Relaxed structures from a DFT study of the Hf adatom on Al-terminated D022 Al3Hf(101)

They can include metastable forms and reference structures, such as a clean host or a free molecule. Learned potentials proposed many of the starting structures, and made any amorphous part.

A slab (Al72Hf25), relaxed in r2SCAN with the first 40 atoms held:
97
Lattice="7.844 -9.6857 0 7.844 9.6857 0 0 0 25" pbc="T T F"
Al 3.922 -3.691 6.5
Al 7.844 -3.691 6.5
Al 11.766 -3.691 6.5
Al 1.961 1.152 6.5
Al 5.883 1.152 6.5
Al 9.805 1.152 6.5
Al 13.727 1.152 6.5
Al 7.844 5.995 6.5
Hf 7.844 -6.51 7.397
Hf 1.961 -1.667 7.397
Hf 5.883 -1.667 7.397
Hf 9.805 -1.667 7.397
Hf 13.727 -1.667 7.397
Hf 3.922 3.176 7.397
Hf 7.844 3.176 7.397
Hf 11.766 3.176 7.397
Al 7.844 -9.328 8.293
Al 5.883 -4.485 8.293
Al 9.805 -4.485 8.293
Al 3.922 0.358 8.293
Al 7.844 0.358 8.293
Al 11.766 0.358 8.293
Al 5.883 5.201 8.293
Al 9.805 5.201 8.293
Al 3.922 -2.461 9.19
Al 7.844 -2.461 9.19
Al 11.766 -2.461 9.19
Al 1.961 2.382 9.19
Al 5.883 2.382 9.19
Al 9.805 2.382 9.19
Al 13.727 2.382 9.19
Al 7.844 7.225 9.19
Al 7.844 -5.279 10.086
Al 1.961 -0.436 10.086
Al 5.883 -0.436 10.086
Al 9.805 -0.436 10.086
Al 13.727 -0.436 10.086
Al 3.922 4.407 10.086
Al 7.844 4.407 10.086
Al 11.766 4.407 10.086
Hf 7.846 -8.09 11.011
Hf 5.88 -3.256 11.012
Hf 9.802 -3.257 11.004
Hf 3.922 1.591 11.046
Hf 7.842 1.596 11.011
Hf 11.766 1.59 11.027
Hf 5.886 6.429 11.004
Hf 9.808 6.43 11.013
Al 5.888 -6.057 11.915
Al 9.772 -6.097 11.915
Al 3.922 -1.222 11.916
Al 7.796 -1.198 11.856
Al 11.766 -1.235 11.933
Al 5.916 3.589 11.916
Al 9.801 3.629 11.915
Al 7.892 8.488 11.856
Al 11.765 -4.423 12.624
Al 3.922 -4.096 12.828
Al 7.854 -4.123 12.827
Al 1.941 0.727 12.832
Al 5.904 0.728 12.832
Al 9.792 0.793 12.829
Al 13.74 0.792 12.829
Al 7.834 5.563 12.827
Al 9.629 -1.954 13.545
Al 13.902 -1.955 13.545
Al 1.946 -2.046 13.645
Al 5.899 -2.046 13.644
Al 11.766 2.832 13.64
Al 7.847 -6.875 13.679
Al 7.84 2.811 13.679
Al 3.922 2.772 13.769
Al 11.765 -2.745 14.617
Hf 5.887 -4.863 14.716
Hf 9.883 -4.807 14.742
Hf 7.897 -0.058 14.714
Hf 15.635 -0.059 14.713
Hf 3.922 -0.019 14.698
Hf 11.766 0.061 14.692
Hf 9.802 4.823 14.716
Hf 5.804 4.879 14.741
Al 3.922 -2.907 15.447
Al 7.806 -2.928 15.462
Al 1.905 1.826 15.453
Al 5.939 1.827 15.455
Al 9.74 1.97 15.499
Al 13.791 1.97 15.498
Al 7.882 6.756 15.463
Al 9.978 -1.726 16.19
Al 13.553 -1.728 16.19
Al 1.961 -1.423 16.243
Al 5.884 -1.423 16.243
Al 11.766 3.351 16.228
Al 7.95 -6.203 16.296
Al 7.738 3.486 16.296
Hf 3.92 3.277 16.566
Al 11.767 -3.726 17.032

A slab (Al72Hf25), relaxed in r2SCAN with the first 40 atoms held:
97
Lattice="7.844 -9.6857 0 7.844 9.6857 0 0 0 25" pbc="T T F"
Al 3.922 -3.691 6.5
Al 7.844 -3.691 6.5
Al 11.766 -3.691 6.5
Al 1.961 1.152 6.5
Al 5.883 1.152 6.5
Al 9.805 1.152 6.5
Al 13.727 1.152 6.5
Al 7.844 5.995 6.5
Hf 7.844 -6.51 7.397
Hf 1.961 -1.667 7.397
Hf 5.883 -1.667 7.397
Hf 9.805 -1.667 7.397
Hf 13.727 -1.667 7.397
Hf 3.922 3.176 7.397
Hf 7.844 3.176 7.397
Hf 11.766 3.176 7.397
Al 7.844 -9.328 8.293
Al 5.883 -4.485 8.293
Al 9.805 -4.485 8.293
Al 3.922 0.358 8.293
Al 7.844 0.358 8.293
Al 11.766 0.358 8.293
Al 5.883 5.201 8.293
Al 9.805 5.201 8.293
Al 3.922 -2.461 9.19
Al 7.844 -2.461 9.19
Al 11.766 -2.461 9.19
Al 1.961 2.382 9.19
Al 5.883 2.382 9.19
Al 9.805 2.382 9.19
Al 13.727 2.382 9.19
Al 7.844 7.225 9.19
Al 7.844 -5.279 10.086
Al 1.961 -0.436 10.086
Al 5.883 -0.436 10.086
Al 9.805 -0.436 10.086
Al 13.727 -0.436 10.086
Al 3.922 4.407 10.086
Al 7.844 4.407 10.086
Al 11.766 4.407 10.086
Hf 7.847 -8.085 11.003
Hf 5.878 -3.255 11.034
Hf 9.814 -3.251 11.007
Hf 3.932 1.588 11
Hf 7.849 1.584 11.011
Hf 11.751 1.604 10.997
Hf 5.88 6.43 10.998
Hf 9.797 6.434 11.017
Al 5.874 -6.055 11.919
Al 9.82 -6.051 11.89
Al 3.912 -1.219 11.911
Al 7.857 -1.224 11.918
Al 11.764 -1.221 11.889
Al 5.887 3.611 11.91
Al 9.797 3.634 11.907
Al 7.841 8.46 11.874
Al 13.706 0.773 12.739
Al 7.866 -4.065 12.835
Al 11.78 -4.099 12.814
Al 5.889 0.722 12.818
Al 1.988 0.768 12.791
Al 9.815 0.759 12.829
Al 7.821 5.592 12.812
Al 3.894 -4.063 12.867
Al 7.901 -6.817 13.632
Al 5.881 -2.027 13.631
Al 3.92 2.783 13.616
Al 7.848 2.781 13.624
Al 1.946 -2.034 13.679
Al 9.824 -2.037 13.654
Al 13.711 -2.021 13.669
Al 11.72 2.851 13.66
Hf 15.665 0.009 14.527
Hf 9.85 -4.877 14.699
Hf 5.905 -4.771 14.716
Hf 3.913 -0.029 14.703
Hf 7.868 -0.021 14.713
Hf 11.833 -0.02 14.661
Hf 5.892 4.743 14.686
Hf 9.716 4.815 14.714
Al 13.735 2.053 15.223
Al 11.86 -2.883 15.382
Al 5.876 1.855 15.428
Al 7.707 6.871 15.391
Al 3.788 -2.889 15.538
Al 7.955 -2.891 15.506
Al 1.884 1.85 15.473
Al 9.925 1.875 15.518
Al 5.881 -1.551 16.208
Al 7.863 3.217 16.227
Al 3.9 3.261 16.211
Al 9.958 -1.353 16.26
Al 1.776 -1.24 16.289
Al 7.842 -6.296 16.369
Al 11.771 3.579 16.368
Hf 15.104 0.7 17.226
Al 12.252 1.099 17.259
